Relaxed structures: R-3m MgCN2(01-12) on Pnma SrCaSn(001)

5 cells of MgCN2(01-12) on 2 of SrCaSn(001), with [01-1-1] along [010]; the film is strained by +3.8% and +1.5% in the plane and −1.0% along its normal. The learned potential PET-MAD placed the film on the substrate, for up to three pairs of terminations. DFT then relaxed up to 6 Å on each side of the interface, with the rest of the substrate held and the rest of the film rigid, and the same atoms of each slab alone.

The interface (35 C, 20 Ca, 35 Mg, 70 N, 20 Sn and 20 Sr atoms), relaxed in r2SCAN+rVV10:
200
Lattice="5.1412 0 0 0 16.8343 0 0 0 53.76" pbc="T T F"
Sr 3.856 3.979 6.538
Sr 3.856 12.397 6.538
Sn 1.286 2.07 7.269
Sn 1.286 10.487 7.269
Ca 1.28 7.352 7.369
Ca 1.28 15.769 7.369
Ca 3.856 1.185 8.834
Ca 3.856 9.602 8.834
Sn 3.852 6.388 9.104
Sn 3.852 14.806 9.104
Sr 1.285 4.063 9.922
Sr 1.285 12.48 9.922
Sr 1.287 8.272 11.175
Sr 1.287 16.689 11.175
Sn 3.856 2.221 11.902
Sn 3.856 10.638 11.902
Ca 3.856 5.463 12.274
Ca 3.856 13.88 12.274
Ca 1.285 2.954 13.635
Ca 1.285 11.371 13.635
Sn 1.285 6.196 14.007
Sn 1.285 14.613 14.007
Sr 3.856 0.182 14.706
Sr 3.856 8.599 14.706
Sr 3.856 4.39 16.006
Sr 3.856 12.807 16.006
Sn 1.285 1.988 16.705
Sn 1.285 10.405 16.705
Ca 1.285 7.162 17.078
Ca 1.285 15.58 17.078
Ca 3.856 1.255 18.438
Ca 3.856 9.672 18.438
Sn 3.856 6.43 18.811
Sn 3.856 14.847 18.811
Sr 1.285 4.027 19.509
Sr 1.285 12.444 19.509
Sr 1.285 8.235 20.81
Sr 1.285 16.652 20.81
Sn 3.856 2.221 21.509
Sn 3.856 10.638 21.509
Ca 3.856 5.463 21.881
Ca 3.856 13.88 21.881
Ca 1.285 2.954 23.241
Ca 1.285 11.371 23.241
Sn 1.285 6.196 23.614
Sn 1.285 14.613 23.614
Sr 3.864 8.576 24.305
Sr 3.877 0.158 24.354
Sr 3.884 12.737 25.516
Sr 3.881 4.365 25.637
Sn 1.376 10.457 26.299
Sn 1.444 1.91 26.464
Ca 1.342 15.518 26.643
Ca 1.31 7.32 26.686
Ca 4.019 9.7 28.097
Sn 3.854 14.561 28.223
Ca 4.189 0.808 28.342
Sn 3.854 6.477 28.29
Sr 1.308 4.387 28.807
Sr 1.28 12.629 28.934
N 0.148 10.391 30.736
N 0.13 0.454 30.792
N 0.205 3.621 31.136
C 1.319 10.374 31.131
Mg 3.992 15.359 31.137
C 1.296 0.42 31.184
N 0.319 6.99 31.342
N 0.266 13.617 31.266
Mg 4.035 5.421 31.363
Mg 4.058 8.553 31.378
C 1.379 3.607 31.473
N 2.493 10.392 31.508
Mg 4.002 12.033 31.497
N 2.462 0.372 31.591
Mg 3.975 1.984 31.56
C 1.498 7.009 31.577
C 1.44 13.666 31.564
N 2.59 3.639 31.703
N 2.704 7.017 31.846
N 2.654 13.687 31.78
N 4.244 15.494 33.44
N 4.254 8.798 33.526
N 4.209 1.933 33.61
N 4.242 5.282 33.591
N 4.225 11.986 33.587
Mg 2.797 0.244 33.881
Mg 2.863 6.995 33.949
C 0.265 8.742 33.935
Mg 2.81 10.35 33.928
Mg 2.868 13.759 33.929
C 0.246 15.449 33.879
C 0.238 1.935 33.976
Mg 2.839 3.667 33.95
C 0.26 5.29 33.974
C 0.25 12.003 33.964
N 1.406 1.939 34.341
N 1.421 8.682 34.342
N 1.415 12.025 34.338
N 1.396 15.399 34.316
N 1.427 5.297 34.355
N 3.16 0.319 36.047
N 3.16 3.686 36.047
N 3.16 7.053 36.047
N 3.16 10.42 36.047
N 3.16 13.787 36.047
C 4.286 0.197 36.516
Mg 1.719 1.885 36.515
C 4.286 3.564 36.516
Mg 1.719 5.252 36.515
C 4.286 6.931 36.516
Mg 1.719 8.619 36.515
C 4.286 10.298 36.516
Mg 1.719 11.986 36.515
C 4.286 13.665 36.516
Mg 1.719 15.352 36.515
N 0.27 0.077 36.984
N 0.27 3.444 36.984
N 0.27 6.811 36.984
N 0.27 10.178 36.984
N 0.27 13.544 36.984
N 2.106 2.003 38.631
N 2.106 5.37 38.631
N 2.106 8.736 38.631
N 2.106 12.103 38.631
N 2.106 15.47 38.631
Mg 0.665 0.202 39.099
C 3.232 1.881 39.099
Mg 0.665 3.568 39.099
C 3.232 5.248 39.099
Mg 0.665 6.935 39.099
C 3.232 8.614 39.099
Mg 0.665 10.302 39.099
C 3.232 11.981 39.099
Mg 0.665 13.669 39.099
C 3.232 15.348 39.099
N 4.357 1.76 39.567
N 4.357 5.127 39.567
N 4.357 8.494 39.567
N 4.357 11.861 39.567
N 4.357 15.228 39.567
N 1.052 0.319 41.214
N 1.052 3.686 41.214
N 1.052 7.053 41.214
N 1.052 10.42 41.214
N 1.052 13.787 41.214
C 2.178 0.197 41.683
Mg 4.752 1.885 41.682
C 2.178 3.564 41.683
Mg 4.752 5.252 41.682
C 2.178 6.931 41.683
Mg 4.752 8.619 41.682
C 2.178 10.298 41.683
Mg 4.752 11.986 41.682
C 2.178 13.665 41.683
Mg 4.752 15.352 41.682
N 3.303 0.077 42.151
N 3.303 3.444 42.151
N 3.303 6.811 42.151
N 3.303 10.178 42.151
N 3.303 13.544 42.151
N 5.061 1.827 43.853
N 5.061 5.194 43.853
N 5.061 8.561 43.853
N 5.061 11.928 43.853
N 5.061 15.295 43.853
C 1.085 1.816 44.231
C 1.085 5.183 44.231
C 1.085 8.55 44.231
C 1.085 11.916 44.231
C 1.085 15.283 44.231
Mg 3.65 0.128 44.289
Mg 3.65 3.495 44.289
Mg 3.65 6.862 44.289
Mg 3.65 10.229 44.289
Mg 3.65 13.595 44.289
N 2.245 1.805 44.608
N 2.245 5.171 44.608
N 2.245 8.538 44.608
N 2.245 11.905 44.608
N 2.245 15.272 44.608
N 3.856 0.126 46.525
N 3.856 3.493 46.525
N 3.856 6.86 46.525
N 3.856 10.227 46.525
N 3.856 13.594 46.525
Mg 2.419 1.808 46.734
Mg 2.419 5.175 46.734
Mg 2.419 8.542 46.734
Mg 2.419 11.909 46.734
Mg 2.419 15.276 46.734
C 5.057 0.126 46.84
C 5.057 3.493 46.84
C 5.057 6.86 46.84
C 5.057 10.227 46.84
C 5.057 13.594 46.84
N 1.099 0.129 47.106
N 1.099 3.496 47.106
N 1.099 6.862 47.106
N 1.099 10.229 47.106
N 1.099 13.596 47.106

The strained slab of R-3m MgCN2(01-12) alone (35 C, 35 Mg and 70 N atoms), relaxed in r2SCAN+rVV10:
140
Lattice="5.1412 0 0 0 16.8343 0 0 0 30.24" pbc="T T F"
N 0.321 0.25 7.107
N 0.321 3.617 7.107
N 0.321 6.984 7.107
N 0.321 10.351 7.107
N 0.321 13.718 7.107
C 1.505 0.248 7.381
C 1.505 3.615 7.381
C 1.505 6.981 7.381
C 1.505 10.348 7.381
C 1.505 13.715 7.381
Mg 4.145 1.932 7.505
Mg 4.145 5.299 7.505
Mg 4.145 8.666 7.505
Mg 4.145 12.033 7.505
Mg 4.145 15.399 7.505
N 2.709 0.245 7.688
N 2.709 3.612 7.688
N 2.709 6.979 7.688
N 2.709 10.346 7.688
N 2.709 13.713 7.688
N 4.307 1.936 9.617
N 4.307 5.303 9.617
N 4.307 8.67 9.617
N 4.307 12.037 9.617
N 4.307 15.403 9.617
Mg 2.906 0.243 9.934
Mg 2.906 3.61 9.934
Mg 2.906 6.977 9.934
Mg 2.906 10.344 9.934
Mg 2.906 13.71 9.934
C 0.332 1.923 9.989
C 0.331 5.289 9.989
C 0.331 8.656 9.989
C 0.331 12.023 9.989
C 0.331 15.39 9.989
N 1.499 1.909 10.359
N 1.499 5.276 10.359
N 1.499 8.642 10.359
N 1.499 12.009 10.359
N 1.499 15.376 10.359
N 3.242 0.293 12.068
N 3.242 3.66 12.068
N 3.242 7.027 12.068
N 3.242 10.394 12.068
N 3.242 13.76 12.068
C 4.368 0.171 12.537
Mg 1.801 1.859 12.536
C 4.368 3.538 12.537
Mg 1.801 5.226 12.536
C 4.368 6.905 12.537
Mg 1.801 8.592 12.536
C 4.368 10.272 12.537
Mg 1.801 11.959 12.536
C 4.368 13.639 12.537
Mg 1.801 15.326 12.536
N 0.352 0.051 13.005
N 0.352 3.418 13.005
N 0.352 6.784 13.005
N 0.352 10.151 13.005
N 0.352 13.518 13.005
N 2.188 1.976 14.652
N 2.188 5.343 14.652
N 2.188 8.71 14.652
N 2.188 12.077 14.652
N 2.188 15.444 14.652
Mg 0.747 0.175 15.12
C 3.314 1.855 15.12
Mg 0.747 3.542 15.12
C 3.314 5.221 15.12
Mg 0.747 6.909 15.12
C 3.314 8.588 15.12
Mg 0.747 10.276 15.12
C 3.314 11.955 15.12
Mg 0.747 13.643 15.12
C 3.314 15.322 15.12
N 4.439 1.734 15.588
N 4.439 5.101 15.588
N 4.439 8.468 15.588
N 4.439 11.835 15.588
N 4.439 15.202 15.588
N 1.134 0.293 17.235
N 1.134 3.66 17.235
N 1.134 7.027 17.235
N 1.134 10.394 17.235
N 1.134 13.76 17.235
C 2.26 0.171 17.704
Mg 4.834 1.859 17.703
C 2.26 3.538 17.704
Mg 4.834 5.226 17.703
C 2.26 6.905 17.704
Mg 4.834 8.592 17.703
C 2.26 10.272 17.704
Mg 4.834 11.959 17.703
C 2.26 13.639 17.704
Mg 4.834 15.326 17.703
N 3.385 0.051 18.172
N 3.385 3.418 18.172
N 3.385 6.784 18.172
N 3.385 10.151 18.172
N 3.385 13.518 18.172
N 0.002 1.801 19.874
N 0.002 5.168 19.874
N 0.002 8.534 19.874
N 0.002 11.901 19.874
N 0.002 15.268 19.874
Mg 3.732 0.102 20.31
C 1.167 1.79 20.252
Mg 3.732 3.469 20.31
C 1.167 5.156 20.252
Mg 3.732 6.835 20.31
C 1.167 8.523 20.252
Mg 3.732 10.202 20.31
C 1.167 11.89 20.252
Mg 3.732 13.569 20.31
C 1.167 15.257 20.252
N 2.327 1.778 20.63
N 2.327 5.145 20.63
N 2.327 8.512 20.63
N 2.327 11.879 20.63
N 2.327 15.246 20.63
N 3.938 0.1 22.546
N 3.938 3.467 22.546
N 3.938 6.834 22.546
N 3.938 10.2 22.546
N 3.938 13.567 22.546
Mg 2.501 1.782 22.755
Mg 2.501 5.149 22.755
Mg 2.501 8.516 22.755
Mg 2.501 11.883 22.755
Mg 2.501 15.249 22.755
C 5.139 0.1 22.861
C 5.139 3.467 22.861
C 5.139 6.834 22.861
C 5.139 10.2 22.861
C 5.139 13.567 22.861
N 1.181 0.102 23.127
N 1.181 3.469 23.127
N 1.181 6.836 23.127
N 1.181 10.203 23.127
N 1.181 13.57 23.127
